Relaxed surfaces of CdAs2O6 (P-31m)

Miller indices refer to the conventional cell with roughly a = 4.8 Å, c = 4.9 Å. A slab's termination, or an adsorbate's site, needn't be the most stable one. Unless it was free, the lattice is the bulk crystal's, which may come from another functional.

A (10-12) slab (8 As, 4 Cd and 24 O atoms), relaxed in r2SCAN:
36
Lattice="4.8453 0 0 0 9.7196 0 0 0 22.4957" pbc="T T F"
O 1.943 1.02 7.148
O 2.871 3.917 7.184
O 3.953 9.075 7.821
As 2.102 2.616 7.904
Cd 2.44 5.851 8.186
O 1.545 8.114 8.278
O 0.665 3.163 8.502
As 2.479 0.003 8.613
O 4.287 6.692 9.139
O 3.025 1.759 9.151
As 0.027 8.48 9.263
O 0.953 0.291 9.612
O 1.52 5.387 10.128
O 3.36 9.113 10.116
Cd 0.018 2.33 10.409
O 3.915 4.523 10.679
As 4.837 6.104 10.823
O 0.619 7.798 10.872
O 1.803 3.245 11.624
As 2.43 4.94 11.673
O 3.353 6.521 11.817
Cd 2.405 8.713 12.086
O 3.908 1.931 12.38
O 0.903 5.657 12.368
O 1.469 1.033 12.884
As 2.396 2.564 13.233
O 4.243 9.285 13.345
O 2.981 4.352 13.357
As 4.789 1.32 13.882
O 1.757 7.881 13.993
O 0.878 2.929 14.217
Cd 4.828 5.193 14.31
As 0.32 8.427 14.591
O 3.315 1.969 14.674
O 0.48 0.304 15.348
O 4.397 7.127 15.312

A (10-12) slab with H added as an adsorbate (16 As, 8 Cd, 1 H and 48 O atoms), relaxed in r2SCAN with the first 42 atoms held:
73
Lattice="9.6905 0 0 0 9.7196 0 0 0 22.4957" pbc="T T F"
O 1.943 1.02 5.898
O 6.788 1.02 5.898
O 2.871 3.917 5.934
O 7.716 3.917 5.934
O 3.953 9.075 6.571
O 8.799 9.075 6.571
As 2.102 2.616 6.654
As 6.948 2.616 6.654
Cd 2.44 5.851 6.936
Cd 7.285 5.851 6.936
O 1.545 8.114 7.028
O 6.39 8.114 7.028
O 0.665 3.163 7.252
O 5.511 3.163 7.252
As 2.479 0.003 7.363
As 7.325 0.003 7.363
O 3.025 1.759 7.901
O 7.87 1.759 7.901
O 4.287 6.692 7.889
O 9.132 6.692 7.889
As 0.027 8.48 8.013
As 4.872 8.48 8.013
O 0.953 0.291 8.362
O 5.799 0.291 8.362
O 1.52 5.387 8.878
O 6.365 5.387 8.878
O 3.36 9.113 8.866
O 8.205 9.113 8.866
Cd 0.018 2.33 9.159
Cd 4.863 2.33 9.159
O 3.915 4.523 9.429
O 8.761 4.523 9.429
As 4.837 6.104 9.573
As 9.683 6.104 9.573
O 0.619 7.798 9.622
O 5.465 7.798 9.622
O 1.803 3.245 10.374
O 6.649 3.245 10.374
As 2.43 4.94 10.423
As 7.276 4.94 10.423
O 3.353 6.521 10.567
O 8.198 6.521 10.567
Cd 2.369 8.732 10.782
Cd 7.271 8.669 10.858
O 3.921 1.934 11.125
O 8.761 1.867 11.136
O 0.909 5.673 11.136
O 5.75 5.661 11.124
O 1.488 0.998 11.645
O 6.325 1.006 11.643
As 2.409 2.554 11.972
As 7.25 2.551 11.974
O 2.98 4.344 12.114
O 7.829 4.331 12.104
O 4.234 9.281 12.055
O 9.146 9.177 12.195
As 4.794 1.322 12.623
As 9.649 1.317 12.655
O 6.571 7.817 12.812
O 1.784 7.97 12.857
O 0.894 2.905 12.976
O 5.727 2.909 12.973
Cd 4.849 5.125 13.043
Cd 0.013 5.05 13.105
As 5.121 8.424 13.307
O 3.32 1.952 13.42
O 8.16 1.962 13.43
H 2.509 7.637 13.449
As 0.235 8.432 13.572
O 4.167 7.161 13.906
O 5.296 0.273 14.093
O 0.485 0.338 14.2
O 9.351 6.986 14.179

A (10-12) slab with H added as an adsorbate (16 As, 8 Cd, 1 H and 48 O atoms), relaxed in r2SCAN with the first 42 atoms held:
73
Lattice="9.6905 0 0 0 9.7196 0 0 0 22.4957" pbc="T T F"
O 1.943 1.02 5.898
O 6.788 1.02 5.898
O 2.871 3.917 5.934
O 7.716 3.917 5.934
O 3.953 9.075 6.571
O 8.799 9.075 6.571
As 2.102 2.616 6.654
As 6.948 2.616 6.654
Cd 2.44 5.851 6.936
Cd 7.285 5.851 6.936
O 1.545 8.114 7.028
O 6.39 8.114 7.028
O 0.665 3.163 7.252
O 5.511 3.163 7.252
As 2.479 0.003 7.363
As 7.325 0.003 7.363
O 3.025 1.759 7.901
O 7.87 1.759 7.901
O 4.287 6.692 7.889
O 9.132 6.692 7.889
As 0.027 8.48 8.013
As 4.872 8.48 8.013
O 0.953 0.291 8.362
O 5.799 0.291 8.362
O 1.52 5.387 8.878
O 6.365 5.387 8.878
O 3.36 9.113 8.866
O 8.205 9.113 8.866
Cd 0.018 2.33 9.159
Cd 4.863 2.33 9.159
O 3.915 4.523 9.429
O 8.761 4.523 9.429
As 4.837 6.104 9.573
As 9.683 6.104 9.573
O 0.619 7.798 9.622
O 5.465 7.798 9.622
O 1.803 3.245 10.374
O 6.649 3.245 10.374
As 2.43 4.94 10.423
As 7.276 4.94 10.423
O 3.353 6.521 10.567
O 8.198 6.521 10.567
Cd 2.409 8.672 10.843
Cd 7.233 8.68 10.82
O 3.932 1.864 11.121
O 8.765 1.932 11.147
O 0.901 5.642 11.133
O 5.748 5.657 11.124
O 6.336 1.011 11.65
O 1.45 1.074 11.678
As 2.482 2.552 11.927
As 7.228 2.574 11.987
O 3.043 4.32 12.08
O 7.823 4.347 12.117
O 4.248 9.256 12.144
O 9.092 9.227 12.162
As 9.555 1.208 12.618
As 4.818 1.276 12.662
O 1.751 7.863 12.791
O 6.62 7.864 12.764
O 5.714 2.907 12.98
O 0.932 3.042 13.112
Cd 4.865 5.188 13.084
Cd 9.577 5.358 13.082
O 3.317 1.957 13.419
O 8.154 1.955 13.436
As 5.188 8.397 13.387
As 0.359 8.424 13.472
H 1.275 2.869 14.008
O 0.495 0.338 14.143
O 5.347 0.284 14.136
O 4.42 7.106 14.12
O 9.244 7.189 14.249

A (10-12) slab (16 As, 8 Cd and 48 O atoms), relaxed in HSE06+D4 with the first 42 atoms held:
72
Lattice="9.6905 0 0 0 9.7196 0 0 0 22.4957" pbc="T T F"
O 1.943 1.02 5.898
O 6.788 1.02 5.898
O 2.871 3.917 5.934
O 7.716 3.917 5.934
O 3.953 9.075 6.571
O 8.799 9.075 6.571
As 2.102 2.616 6.654
As 6.948 2.616 6.654
Cd 2.44 5.851 6.936
Cd 7.285 5.851 6.936
O 1.545 8.114 7.028
O 6.39 8.114 7.028
O 0.665 3.163 7.252
O 5.511 3.163 7.252
As 2.479 0.003 7.363
As 7.325 0.003 7.363
O 3.025 1.759 7.901
O 7.87 1.759 7.901
O 4.287 6.692 7.889
O 9.132 6.692 7.889
As 0.027 8.48 8.013
As 4.872 8.48 8.013
O 0.953 0.291 8.362
O 5.799 0.291 8.362
O 1.52 5.387 8.878
O 6.365 5.387 8.878
O 3.36 9.113 8.866
O 8.205 9.113 8.866
Cd 0.018 2.33 9.159
Cd 4.863 2.33 9.159
O 3.915 4.523 9.429
O 8.761 4.523 9.429
As 4.837 6.104 9.573
As 9.683 6.104 9.573
O 0.619 7.798 9.622
O 5.465 7.798 9.622
O 1.803 3.245 10.374
O 6.649 3.245 10.374
As 2.43 4.94 10.423
As 7.276 4.94 10.423
O 3.353 6.521 10.567
O 8.198 6.521 10.567
Cd 2.409 8.725 10.817
Cd 7.254 8.725 10.817
O 3.904 1.948 11.108
O 8.749 1.948 11.108
O 0.902 5.649 11.103
O 5.748 5.649 11.103
O 1.465 1.046 11.603
O 6.31 1.046 11.603
As 2.39 2.563 11.957
As 7.235 2.563 11.957
O 2.978 4.349 12.081
O 7.824 4.349 12.081
O 4.243 9.321 12.062
O 9.088 9.321 12.062
As 4.79 1.348 12.59
As 9.636 1.348 12.59
O 1.738 7.911 12.704
O 6.584 7.911 12.704
O 0.877 2.926 12.925
O 5.722 2.926 12.925
Cd 4.773 5.255 13.02
Cd 9.618 5.255 13.02
As 0.312 8.471 13.297
As 5.158 8.471 13.297
O 3.316 1.978 13.379
O 8.161 1.978 13.379
O 0.478 0.332 14.045
O 5.323 0.332 14.045
O 4.386 7.18 14.015
O 9.231 7.18 14.015

A (10-12) slab with H added as an adsorbate (16 As, 8 Cd, 1 H and 48 O atoms), relaxed in HSE06+D4 with the first 42 atoms held:
73
Lattice="9.6905 0 0 0 9.7196 0 0 0 22.4957" pbc="T T F"
O 1.943 1.02 5.898
O 6.788 1.02 5.898
O 2.871 3.917 5.934
O 7.716 3.917 5.934
O 3.953 9.075 6.571
O 8.799 9.075 6.571
As 2.102 2.616 6.654
As 6.948 2.616 6.654
Cd 2.44 5.851 6.936
Cd 7.285 5.851 6.936
O 1.545 8.114 7.028
O 6.39 8.114 7.028
O 0.665 3.163 7.252
O 5.511 3.163 7.252
As 2.479 0.003 7.363
As 7.325 0.003 7.363
O 3.025 1.759 7.901
O 7.87 1.759 7.901
O 4.287 6.692 7.889
O 9.132 6.692 7.889
As 0.027 8.48 8.013
As 4.872 8.48 8.013
O 0.953 0.291 8.362
O 5.799 0.291 8.362
O 1.52 5.387 8.878
O 6.365 5.387 8.878
O 3.36 9.113 8.866
O 8.205 9.113 8.866
Cd 0.018 2.33 9.159
Cd 4.863 2.33 9.159
O 3.915 4.523 9.429
O 8.761 4.523 9.429
As 4.837 6.104 9.573
As 9.683 6.104 9.573
O 0.619 7.798 9.622
O 5.465 7.798 9.622
O 1.803 3.245 10.374
O 6.649 3.245 10.374
As 2.43 4.94 10.423
As 7.276 4.94 10.423
O 3.353 6.521 10.567
O 8.198 6.521 10.567
Cd 2.366 8.746 10.756
Cd 7.272 8.672 10.835
O 8.755 1.885 11.113
O 3.915 1.953 11.103
O 0.909 5.666 11.121
O 5.75 5.653 11.109
O 1.481 1.014 11.616
O 6.32 1.022 11.614
As 2.403 2.555 11.947
As 7.245 2.553 11.948
O 4.233 9.318 12.007
O 2.978 4.339 12.088
O 7.827 4.326 12.078
O 9.148 9.216 12.15
As 4.794 1.346 12.578
As 9.648 1.341 12.608
O 6.548 7.844 12.767
O 1.783 8.008 12.823
O 0.891 2.903 12.935
O 5.724 2.909 12.931
Cd 4.813 5.158 13.008
Cd 9.677 5.076 13.091
As 5.106 8.46 13.25
O 3.319 1.958 13.374
O 8.161 1.965 13.383
H 2.511 7.673 13.41
As 0.24 8.475 13.508
O 4.145 7.209 13.843
O 5.284 0.295 14.033
O 0.481 0.362 14.137
O 9.346 7.056 14.133
